Relaxed structures: P-3m1 La2O3(0001) on P42/mnm MgSb2O6(001)

5 cells of La2O3(0001) on 3 of MgSb2O6(001), with [1-100] along [110]; the film is strained by +0.6% and −3.2% in the plane and +1.9% along its normal. The learned potential PET-MAD placed the film on the substrate, for up to three pairs of terminations. DFT then relaxed up to 6 Å on each side of the interface, with the rest of the substrate held and the rest of the film rigid, and the same atoms of each slab alone.

The interface (30 La, 12 Mg, 117 O and 24 Sb atoms), relaxed in r2SCAN+rVV10:
183
Lattice="4.6503 4.6503 0 -9.3006 4.6503 0 0 0 50.4" pbc="T T F"
O -5.927 3.37 7.184
O -1.277 3.37 7.184
O -8.02 5.928 7.188
O -3.37 5.928 7.188
O 1.28 5.928 7.188
O -5.927 8.02 7.184
Sb 0 0 7.624
Sb -4.65 4.65 7.624
Sb 0 4.65 7.624
Mg -2.326 2.324 8.798
Mg 2.325 2.324 8.798
Mg -2.326 6.974 8.798
O -0.915 0.913 9.1
O -3.736 3.735 9.099
O 0.914 3.735 9.099
O -5.565 5.564 9.1
O -0.915 5.564 9.1
O -3.736 8.385 9.099
O 1.405 1.403 10.596
O -6.056 3.246 10.595
O -1.405 3.246 10.595
O 3.245 3.246 10.595
Sb -4.649 4.649 10.635
Sb 0.001 4.649 10.635
O -3.246 6.054 10.596
O 1.405 6.054 10.596
Sb -4.649 9.299 10.635
O -0.921 0.924 12.1
Sb -2.325 2.325 12.094
Sb 2.326 2.325 12.094
O -3.727 3.727 12.101
O 0.923 3.727 12.101
O -5.572 5.574 12.1
O -0.921 5.574 12.1
Sb -2.325 6.975 12.094
O -3.727 8.378 12.101
Mg 0 0 13.664
O 1.437 1.437 13.664
O -6.087 3.213 13.664
O -1.437 3.213 13.664
O 3.213 3.213 13.664
Mg -4.65 4.65 13.664
Mg 0 4.65 13.664
O -3.213 6.087 13.664
O 1.437 6.087 13.664
O -0.921 0.921 15.249
Sb -2.325 2.325 15.214
Sb 2.325 2.325 15.214
O -3.729 3.729 15.249
O 0.921 3.729 15.249
O -5.571 5.571 15.249
O -0.921 5.571 15.249
Sb -2.325 6.975 15.214
O -3.729 8.38 15.249
Sb 0 0 16.74
O 1.404 1.404 16.705
O -6.055 3.246 16.705
O -1.404 3.246 16.705
O 3.246 3.246 16.705
Sb -4.65 4.65 16.74
Sb 0 4.65 16.74
O -3.246 6.055 16.705
O 1.404 6.055 16.705
O -0.888 0.888 18.291
Mg -2.325 2.325 18.291
Mg 2.325 2.325 18.291
O -3.762 3.762 18.291
O 0.888 3.762 18.291
O -5.539 5.539 18.291
O -0.888 5.539 18.291
Mg -2.325 6.975 18.291
O -3.762 8.412 18.291
Sb -4.672 4.629 19.847
Sb 0.009 0.009 19.856
O 1.391 1.427 19.857
O -6.069 3.232 19.856
O -1.401 3.269 19.863
Sb 0.009 4.659 19.854
O -3.27 6.03 19.859
O 1.427 6.04 19.855
O -6.03 7.897 19.865
Sb -2.314 2.327 21.319
Sb 2.329 2.335 21.322
O -3.771 3.675 21.328
O -5.628 5.526 21.332
O -0.895 5.601 21.34
Sb -2.354 6.948 21.321
O -3.699 8.408 21.343
O -0.879 0.963 21.353
O 0.97 3.775 21.351
O -1.344 3.353 22.797
O -3.366 5.937 22.78
O -5.944 7.946 22.813
O 1.495 1.529 22.93
O 1.533 6.144 22.925
O -1.568 7.737 22.939
Mg -4.801 4.499 23.039
Mg -9.204 4.738 23.112
Mg 0.091 4.749 23.104
Sb -2.187 2.607 24.34
Sb -2.583 6.701 24.353
Sb -6.71 7.114 24.352
O -3.794 3.586 24.582
O -5.735 5.499 24.601
O -1.068 1.009 24.688
O 1.003 3.586 24.688
O -1.053 5.601 24.7
O -3.682 8.232 24.721
O -3.315 5.968 26.055
O -1.694 2.932 26.201
O 2.908 2.944 26.221
La 0.566 1.948 26.716
La 1.935 5.255 26.71
La -5.105 4.292 26.779
La -1.491 5.092 27.283
O 0.239 6.652 27.343
La -4.216 7.784 27.275
O -7.36 4.894 27.358
O -0.863 0.534 28.129
O 0.569 3.82 28.135
O -5.125 5.995 28.554
O -2.12 7.148 28.7
O -2.765 3.834 28.893
La -7.066 4.788 29.983
La 0.254 6.817 29.986
La -0.769 2.967 30.158
La 2.985 3.871 30.171
La -3.403 5.755 30.22
O 1.445 2.245 30.707
O -4.17 8.034 30.717
O -2.317 1.331 30.776
O -1.139 5.117 30.825
O -5.079 4.144 30.873
O -0.662 2.979 32.621
O 3.058 3.909 32.621
O -7.172 4.839 32.621
O -3.452 5.769 32.621
O 0.268 6.699 32.621
La -2.242 1.398 33.3
La 1.478 2.328 33.3
La -5.032 4.188 33.3
La -1.312 5.118 33.3
La -4.103 7.909 33.3
O -0.053 0.794 34.829
O -2.843 3.584 34.829
O 0.877 4.514 34.829
O -5.633 6.374 34.829
O -1.913 7.304 34.829
La -0.653 2.987 36.357
La 3.067 3.917 36.357
La -7.163 4.847 36.357
La -3.443 5.777 36.357
La 0.277 6.707 36.357
O -2.235 1.406 37.037
O 1.486 2.336 37.037
O -5.025 4.196 37.037
O -1.305 5.126 37.037
O -4.095 7.916 37.037
O -0.643 2.996 38.803
O 3.077 3.926 38.803
O -7.154 4.856 38.803
O -3.433 5.786 38.803
O 0.287 6.716 38.803
La -2.227 1.415 39.497
La 1.493 2.345 39.497
La -5.017 4.205 39.497
La -1.297 5.135 39.497
La -4.087 7.925 39.497
O -0.012 0.832 41.021
O -2.802 3.622 41.021
O 0.918 4.552 41.021
O -5.592 6.412 41.021
O -1.872 7.342 41.021
La -0.572 3.071 42.582
La 3.148 4.001 42.582
La -7.083 4.931 42.582
La -3.362 5.862 42.582
La 0.358 6.792 42.582
O -2.151 1.489 43.241
O 1.569 2.419 43.241
O -4.941 4.279 43.241
O -1.221 5.21 43.241
O -4.011 8 43.241

The strained slab of P-3m1 La2O3(0001) alone (30 La and 45 O atoms), relaxed in r2SCAN+rVV10:
75
Lattice="4.6503 4.6503 0 -9.3006 4.6503 0 0 0 30.24" pbc="T T F"
O -0.76 2.946 6.738
O 2.96 3.876 6.738
O -7.27 4.806 6.738
O -3.55 5.736 6.738
O 0.17 6.667 6.738
La -2.339 1.367 7.381
La 1.381 2.297 7.381
La -5.129 4.158 7.381
La -1.409 5.088 7.381
La -4.199 7.878 7.381
O -0.11 0.806 8.922
O -2.9 3.596 8.922
O 0.82 4.526 8.922
O -5.69 6.386 8.922
O -1.97 7.316 8.922
La -0.695 3.011 10.442
La 3.025 3.941 10.442
La -7.205 4.871 10.442
La -3.485 5.801 10.442
La 0.235 6.731 10.442
O -2.274 1.432 11.125
O 1.446 2.362 11.125
O -5.064 4.222 11.125
O -1.344 5.152 11.125
O -4.134 7.942 11.125
O -0.683 3.023 12.912
O 3.037 3.953 12.912
O -7.193 4.883 12.912
O -3.473 5.813 12.912
O 0.247 6.743 12.912
La -2.263 1.442 13.592
La 1.457 2.372 13.592
La -5.053 4.232 13.592
La -1.333 5.162 13.592
La -4.123 7.953 13.592
O -0.074 0.838 15.12
O -2.864 3.628 15.12
O 0.856 4.558 15.12
O -5.654 6.418 15.12
O -1.934 7.348 15.12
La -0.674 3.031 16.648
La 3.046 3.961 16.648
La -7.184 4.891 16.648
La -3.464 5.821 16.648
La 0.256 6.752 16.648
O -2.256 1.45 17.328
O 1.465 2.38 17.328
O -5.046 4.24 17.328
O -1.325 5.17 17.328
O -4.116 7.96 17.328
O -0.664 3.04 19.095
O 3.056 3.97 19.095
O -7.175 4.9 19.095
O -3.454 5.83 19.095
O 0.266 6.76 19.095
La -2.248 1.459 19.788
La 1.472 2.389 19.788
La -5.038 4.249 19.788
La -1.318 5.179 19.788
La -4.108 7.969 19.788
O -0.033 0.876 21.312
O -2.823 3.666 21.312
O 0.897 4.596 21.312
O -5.613 6.456 21.312
O -1.893 7.386 21.312
La -4.314 2.185 22.873
La -0.593 3.115 22.873
La 3.127 4.046 22.873
La -7.104 4.976 22.873
La -3.383 5.906 22.873
O -2.172 1.533 23.533
O 1.548 2.463 23.533
O -4.962 4.324 23.533
O -1.242 5.254 23.533
O -4.032 8.044 23.533
